Relaxed structures from a DFT study of CH3CO adsorbed on Ir(111) precovered with 15.5 Zn per nm²

They can include metastable forms and reference structures, such as a clean host or a free molecule. Learned potentials proposed many of the starting structures, and made any amorphous part.

A slab (C2H3Ir96OZn16), relaxed in rev-vdW-DF2 with the first 64 atoms held:
118
Lattice="10.9144 0 0 -5.4572 9.4522 0 0 0 32.5" pbc="T T F"
Ir 1.364 0.788 6
Ir 4.093 0.788 6
Ir 6.822 0.788 6
Ir 9.55 0.788 6
Ir 0 3.151 6
Ir 2.729 3.151 6
Ir 5.457 3.151 6
Ir 8.186 3.151 6
Ir -1.364 5.514 6
Ir 1.364 5.514 6
Ir 4.093 5.514 6
Ir 6.822 5.514 6
Ir -2.729 7.877 6
Ir 0 7.877 6
Ir 2.729 7.877 6
Ir 5.457 7.877 6
Ir 0 0 8.228
Ir 2.729 0 8.228
Ir 5.457 0 8.228
Ir 8.186 0 8.228
Ir -1.364 2.363 8.228
Ir 1.364 2.363 8.228
Ir 4.093 2.363 8.228
Ir 6.822 2.363 8.228
Ir -2.729 4.726 8.228
Ir 0 4.726 8.228
Ir 2.729 4.726 8.228
Ir 5.457 4.726 8.228
Ir -4.093 7.089 8.228
Ir -1.364 7.089 8.228
Ir 1.364 7.089 8.228
Ir 4.093 7.089 8.228
Ir 0 1.575 10.456
Ir 2.729 1.575 10.456
Ir 5.457 1.575 10.456
Ir 8.186 1.575 10.456
Ir -1.364 3.938 10.456
Ir 1.364 3.938 10.456
Ir 4.093 3.938 10.456
Ir 6.822 3.938 10.456
Ir -2.729 6.301 10.456
Ir 0 6.301 10.456
Ir 2.729 6.301 10.456
Ir 5.457 6.301 10.456
Ir -4.093 8.665 10.456
Ir -1.364 8.665 10.456
Ir 1.364 8.665 10.456
Ir 4.093 8.665 10.456
Ir 1.364 0.788 12.684
Ir 4.093 0.788 12.684
Ir 6.822 0.788 12.684
Ir 9.55 0.788 12.684
Ir 0 3.151 12.684
Ir 2.729 3.151 12.684
Ir 5.457 3.151 12.684
Ir 8.186 3.151 12.684
Ir -1.364 5.514 12.684
Ir 1.364 5.514 12.684
Ir 4.093 5.514 12.684
Ir 6.822 5.514 12.684
Ir -2.729 7.877 12.684
Ir 0 7.877 12.684
Ir 2.729 7.877 12.684
Ir 5.457 7.877 12.684
Ir -1.361 2.36 14.888
Ir 1.367 2.36 14.892
Ir 4.099 2.359 14.887
Ir 6.827 2.359 14.876
Ir -2.724 4.734 14.906
Ir 0.004 4.724 14.895
Ir 2.733 4.724 14.894
Ir 5.463 4.734 14.907
Ir -4.088 7.092 14.918
Ir -1.366 7.085 14.904
Ir 1.369 7.087 14.893
Ir 4.102 7.087 14.905
Ir -5.446 9.443 14.914
Ir -2.732 9.443 14.91
Ir -0.001 9.447 14.897
Ir 2.742 9.445 14.908
Ir 0.004 1.578 17.103
Ir 2.746 1.58 17.1
Ir 5.47 1.573 17.107
Ir 8.191 1.574 17.106
Ir -1.353 3.928 17.116
Ir 1.375 3.933 17.124
Ir 4.101 3.927 17.111
Ir 6.831 3.915 17.095
Ir 0.016 6.293 17.116
Ir 2.733 6.292 17.112
Ir -1.342 8.663 17.125
Ir 1.373 8.66 17.112
Ir 4.101 8.658 17.146
Ir -2.718 6.294 17.16
Ir 5.464 6.295 17.156
Ir -4.079 8.663 17.208
Zn 4.126 0.818 19.294
Zn 6.831 0.788 19.306
Zn 9.53 0.823 19.287
Zn 1.371 0.899 19.253
Zn 5.463 3.13 19.313
Zn 8.195 3.134 19.313
Zn 0.003 3.161 19.32
Zn 2.745 3.154 19.322
Zn 6.824 5.398 19.258
Zn -1.332 5.475 19.3
Zn 1.374 5.504 19.319
Zn 4.069 5.466 19.29
Zn -2.604 7.878 19.319
Zn 0.045 7.874 19.306
Zn 2.693 7.872 19.294
Zn 5.385 7.884 19.351
C 6.226 7.863 21.213
O -3.438 7.87 21.274
H 4.747 6.986 22.469
C 5.452 7.833 22.492
H 4.829 8.743 22.545
H 6.11 7.769 23.37

A slab (C2H3Ir96OZn16), relaxed in rev-vdW-DF2 with the first 64 atoms held:
118
Lattice="10.9144 0 0 -5.4572 9.4522 0 0 0 32.5" pbc="T T F"
Ir 1.364 0.788 6
Ir 4.093 0.788 6
Ir 6.822 0.788 6
Ir 9.55 0.788 6
Ir 0 3.151 6
Ir 2.729 3.151 6
Ir 5.457 3.151 6
Ir 8.186 3.151 6
Ir -1.364 5.514 6
Ir 1.364 5.514 6
Ir 4.093 5.514 6
Ir 6.822 5.514 6
Ir -2.729 7.877 6
Ir 0 7.877 6
Ir 2.729 7.877 6
Ir 5.457 7.877 6
Ir 0 0 8.228
Ir 2.729 0 8.228
Ir 5.457 0 8.228
Ir 8.186 0 8.228
Ir -1.364 2.363 8.228
Ir 1.364 2.363 8.228
Ir 4.093 2.363 8.228
Ir 6.822 2.363 8.228
Ir -2.729 4.726 8.228
Ir 0 4.726 8.228
Ir 2.729 4.726 8.228
Ir 5.457 4.726 8.228
Ir -4.093 7.089 8.228
Ir -1.364 7.089 8.228
Ir 1.364 7.089 8.228
Ir 4.093 7.089 8.228
Ir 0 1.575 10.456
Ir 2.729 1.575 10.456
Ir 5.457 1.575 10.456
Ir 8.186 1.575 10.456
Ir -1.364 3.938 10.456
Ir 1.364 3.938 10.456
Ir 4.093 3.938 10.456
Ir 6.822 3.938 10.456
Ir -2.729 6.301 10.456
Ir 0 6.301 10.456
Ir 2.729 6.301 10.456
Ir 5.457 6.301 10.456
Ir -4.093 8.665 10.456
Ir -1.364 8.665 10.456
Ir 1.364 8.665 10.456
Ir 4.093 8.665 10.456
Ir 1.364 0.788 12.684
Ir 4.093 0.788 12.684
Ir 6.822 0.788 12.684
Ir 9.55 0.788 12.684
Ir 0 3.151 12.684
Ir 2.729 3.151 12.684
Ir 5.457 3.151 12.684
Ir 8.186 3.151 12.684
Ir -1.364 5.514 12.684
Ir 1.364 5.514 12.684
Ir 4.093 5.514 12.684
Ir 6.822 5.514 12.684
Ir -2.729 7.877 12.684
Ir 0 7.877 12.684
Ir 2.729 7.877 12.684
Ir 5.457 7.877 12.684
Ir 5.46 -0.001 14.902
Ir -1.363 2.361 14.896
Ir 1.372 2.359 14.905
Ir 4.098 2.359 14.903
Ir 6.822 2.36 14.901
Ir -2.725 4.723 14.894
Ir 0.003 4.724 14.891
Ir 2.732 4.724 14.895
Ir 5.46 4.724 14.896
Ir -4.089 7.087 14.897
Ir -1.361 7.091 14.905
Ir 1.368 7.089 14.899
Ir 4.096 7.087 14.898
Ir 2.731 9.45 14.897
Ir -5.454 9.45 14.897
Ir -2.724 9.45 14.901
Ir 0.008 1.57 17.119
Ir 2.74 1.569 17.138
Ir 5.467 1.571 17.139
Ir 8.2 1.57 17.119
Ir -1.353 3.933 17.118
Ir 1.373 3.934 17.119
Ir 4.102 3.936 17.116
Ir 6.834 3.935 17.116
Ir -2.719 6.292 17.12
Ir 0.011 6.29 17.117
Ir 2.74 6.294 17.122
Ir 5.468 6.295 17.125
Ir -4.085 8.657 17.119
Ir -1.354 8.658 17.137
Ir 1.376 8.656 17.122
Ir 4.104 8.657 17.122
Zn 1.355 0.781 19.299
Zn 4.114 0.781 19.346
Zn 6.853 0.779 19.291
Zn 9.562 0.781 19.312
Zn 0.011 3.144 19.311
Zn 2.73 3.158 19.302
Zn 5.469 3.174 19.294
Zn 8.204 3.152 19.306
Zn -1.353 5.505 19.312
Zn 1.376 5.507 19.314
Zn 4.103 5.511 19.316
Zn 6.833 5.507 19.316
Zn 0.016 7.846 19.299
Zn -2.729 7.854 19.3
Zn 2.745 7.864 19.311
Zn 5.468 7.87 19.316
H 6.386 0.921 21.678
O 3.796 0.734 21.949
C 4.607 0.796 22.818
C 6.074 0.904 22.755
H 6.533 0.049 23.274
H 6.401 1.823 23.264

A slab (C2H3Ir96OZn16), relaxed in rev-vdW-DF2 with the first 64 atoms held:
118
Lattice="10.9144 0 0 -5.4572 9.4522 0 0 0 32.5" pbc="T T F"
Ir 1.364 0.788 6
Ir 4.093 0.788 6
Ir 6.822 0.788 6
Ir 9.55 0.788 6
Ir 0 3.151 6
Ir 2.729 3.151 6
Ir 5.457 3.151 6
Ir 8.186 3.151 6
Ir -1.364 5.514 6
Ir 1.364 5.514 6
Ir 4.093 5.514 6
Ir 6.822 5.514 6
Ir -2.729 7.877 6
Ir 0 7.877 6
Ir 2.729 7.877 6
Ir 5.457 7.877 6
Ir 0 0 8.228
Ir 2.729 0 8.228
Ir 5.457 0 8.228
Ir 8.186 0 8.228
Ir -1.364 2.363 8.228
Ir 1.364 2.363 8.228
Ir 4.093 2.363 8.228
Ir 6.822 2.363 8.228
Ir -2.729 4.726 8.228
Ir 0 4.726 8.228
Ir 2.729 4.726 8.228
Ir 5.457 4.726 8.228
Ir -4.093 7.089 8.228
Ir -1.364 7.089 8.228
Ir 1.364 7.089 8.228
Ir 4.093 7.089 8.228
Ir 0 1.575 10.456
Ir 2.729 1.575 10.456
Ir 5.457 1.575 10.456
Ir 8.186 1.575 10.456
Ir -1.364 3.938 10.456
Ir 1.364 3.938 10.456
Ir 4.093 3.938 10.456
Ir 6.822 3.938 10.456
Ir -2.729 6.301 10.456
Ir 0 6.301 10.456
Ir 2.729 6.301 10.456
Ir 5.457 6.301 10.456
Ir -4.093 8.665 10.456
Ir -1.364 8.665 10.456
Ir 1.364 8.665 10.456
Ir 4.093 8.665 10.456
Ir 1.364 0.788 12.684
Ir 4.093 0.788 12.684
Ir 6.822 0.788 12.684
Ir 9.55 0.788 12.684
Ir 0 3.151 12.684
Ir 2.729 3.151 12.684
Ir 5.457 3.151 12.684
Ir 8.186 3.151 12.684
Ir -1.364 5.514 12.684
Ir 1.364 5.514 12.684
Ir 4.093 5.514 12.684
Ir 6.822 5.514 12.684
Ir -2.729 7.877 12.684
Ir 0 7.877 12.684
Ir 2.729 7.877 12.684
Ir 5.457 7.877 12.684
Ir -1.361 2.361 14.895
Ir 1.368 2.361 14.894
Ir 4.099 2.371 14.907
Ir 6.827 2.37 14.906
Ir 0.004 4.724 14.893
Ir 2.738 4.724 14.905
Ir 5.462 4.729 14.918
Ir 8.184 4.722 14.904
Ir -1.365 7.084 14.897
Ir 1.378 7.082 14.908
Ir 4.104 7.08 14.914
Ir 6.819 7.08 14.91
Ir -5.454 9.449 14.892
Ir -2.723 9.448 14.887
Ir 0.005 9.448 14.876
Ir 2.732 9.449 14.888
Ir 0.011 1.57 17.124
Ir 2.737 1.564 17.111
Ir 5.467 1.552 17.095
Ir 8.197 1.565 17.116
Ir -1.348 3.93 17.116
Ir 1.369 3.929 17.112
Ir -2.707 6.3 17.125
Ir 0.009 6.297 17.112
Ir 2.737 6.295 17.146
Ir -4.075 8.669 17.1
Ir -1.352 8.662 17.107
Ir 1.37 8.663 17.106
Ir 4.097 8.668 17.103
Ir 4.1 3.932 17.156
Ir 6.832 3.931 17.16
Ir 5.471 6.3 17.208
Zn 1.381 0.791 19.322
Zn 4.099 0.767 19.313
Zn 6.831 0.771 19.313
Zn 9.553 0.797 19.32
Zn 5.459 3.034 19.258
Zn 0.009 3.141 19.319
Zn 2.705 3.103 19.29
Zn 8.218 3.112 19.3
Zn -1.319 5.511 19.306
Zn 1.329 5.509 19.294
Zn 6.946 5.516 19.319
Zn -2.695 7.907 19.294
Zn 0.009 7.877 19.306
Zn 2.708 7.912 19.288
Zn 5.464 7.988 19.253
Zn 4.02 5.52 19.351
C 4.861 5.496 21.213
O 6.112 5.505 21.274
H 3.392 4.606 22.469
C 4.088 5.461 22.492
H 3.456 6.363 22.545
H 4.746 5.402 23.371

A slab (C2H3Ir96OZn16), relaxed in rev-vdW-DF2 with the first 64 atoms held:
118
Lattice="10.9144 0 0 -5.4572 9.4522 0 0 0 32.5" pbc="T T F"
Ir 1.364 0.788 6
Ir 4.093 0.788 6
Ir 6.822 0.788 6
Ir 9.55 0.788 6
Ir 0 3.151 6
Ir 2.729 3.151 6
Ir 5.457 3.151 6
Ir 8.186 3.151 6
Ir -1.364 5.514 6
Ir 1.364 5.514 6
Ir 4.093 5.514 6
Ir 6.822 5.514 6
Ir -2.729 7.877 6
Ir 0 7.877 6
Ir 2.729 7.877 6
Ir 5.457 7.877 6
Ir 0 0 8.228
Ir 2.729 0 8.228
Ir 5.457 0 8.228
Ir 8.186 0 8.228
Ir -1.364 2.363 8.228
Ir 1.364 2.363 8.228
Ir 4.093 2.363 8.228
Ir 6.822 2.363 8.228
Ir -2.729 4.726 8.228
Ir 0 4.726 8.228
Ir 2.729 4.726 8.228
Ir 5.457 4.726 8.228
Ir -4.093 7.089 8.228
Ir -1.364 7.089 8.228
Ir 1.364 7.089 8.228
Ir 4.093 7.089 8.228
Ir 0 1.575 10.456
Ir 2.729 1.575 10.456
Ir 5.457 1.575 10.456
Ir 8.186 1.575 10.456
Ir -1.364 3.938 10.456
Ir 1.364 3.938 10.456
Ir 4.093 3.938 10.456
Ir 6.822 3.938 10.456
Ir -2.729 6.301 10.456
Ir 0 6.301 10.456
Ir 2.729 6.301 10.456
Ir 5.457 6.301 10.456
Ir -4.093 8.665 10.456
Ir -1.364 8.665 10.456
Ir 1.364 8.665 10.456
Ir 4.093 8.665 10.456
Ir 1.364 0.788 12.684
Ir 4.093 0.788 12.684
Ir 6.822 0.788 12.684
Ir 9.55 0.788 12.684
Ir 0 3.151 12.684
Ir 2.729 3.151 12.684
Ir 5.457 3.151 12.684
Ir 8.186 3.151 12.684
Ir -1.364 5.514 12.684
Ir 1.364 5.514 12.684
Ir 4.093 5.514 12.684
Ir 6.822 5.514 12.684
Ir -2.729 7.877 12.684
Ir 0 7.877 12.684
Ir 2.729 7.877 12.684
Ir 5.457 7.877 12.684
Ir -1.361 2.361 14.895
Ir 1.368 2.362 14.894
Ir 4.098 2.372 14.907
Ir 6.827 2.371 14.906
Ir 0.005 4.724 14.894
Ir 2.738 4.724 14.905
Ir 5.463 4.729 14.918
Ir 8.184 4.722 14.904
Ir -1.366 7.084 14.897
Ir 1.378 7.082 14.908
Ir 4.104 7.08 14.914
Ir 6.819 7.08 14.91
Ir -5.454 9.449 14.892
Ir -2.723 9.449 14.887
Ir 0.005 9.448 14.875
Ir 2.732 9.449 14.888
Ir 0.011 1.57 17.124
Ir 2.737 1.565 17.111
Ir 5.467 1.552 17.095
Ir 8.197 1.565 17.116
Ir -1.348 3.93 17.116
Ir 1.369 3.93 17.112
Ir -2.707 6.3 17.126
Ir 0.009 6.297 17.112
Ir 2.737 6.295 17.146
Ir -4.075 8.669 17.1
Ir -1.351 8.663 17.107
Ir 1.37 8.663 17.105
Ir 4.097 8.668 17.103
Ir 4.1 3.932 17.156
Ir 6.832 3.931 17.16
Ir 5.471 6.301 17.208
Zn 1.381 0.792 19.322
Zn 4.099 0.768 19.313
Zn 6.831 0.772 19.313
Zn 9.553 0.798 19.32
Zn 5.459 3.036 19.258
Zn 0.009 3.141 19.319
Zn 2.706 3.104 19.291
Zn 8.218 3.112 19.301
Zn -1.32 5.511 19.306
Zn 1.329 5.509 19.294
Zn 6.946 5.514 19.319
Zn -2.695 7.907 19.293
Zn 0.009 7.877 19.307
Zn 2.707 7.913 19.287
Zn 5.464 7.99 19.252
Zn 4.02 5.522 19.35
C 4.861 5.52 21.213
O 6.111 5.518 21.275
H 3.369 4.678 22.479
C 4.086 5.515 22.492
H 3.477 6.434 22.534
H 4.743 5.452 23.372
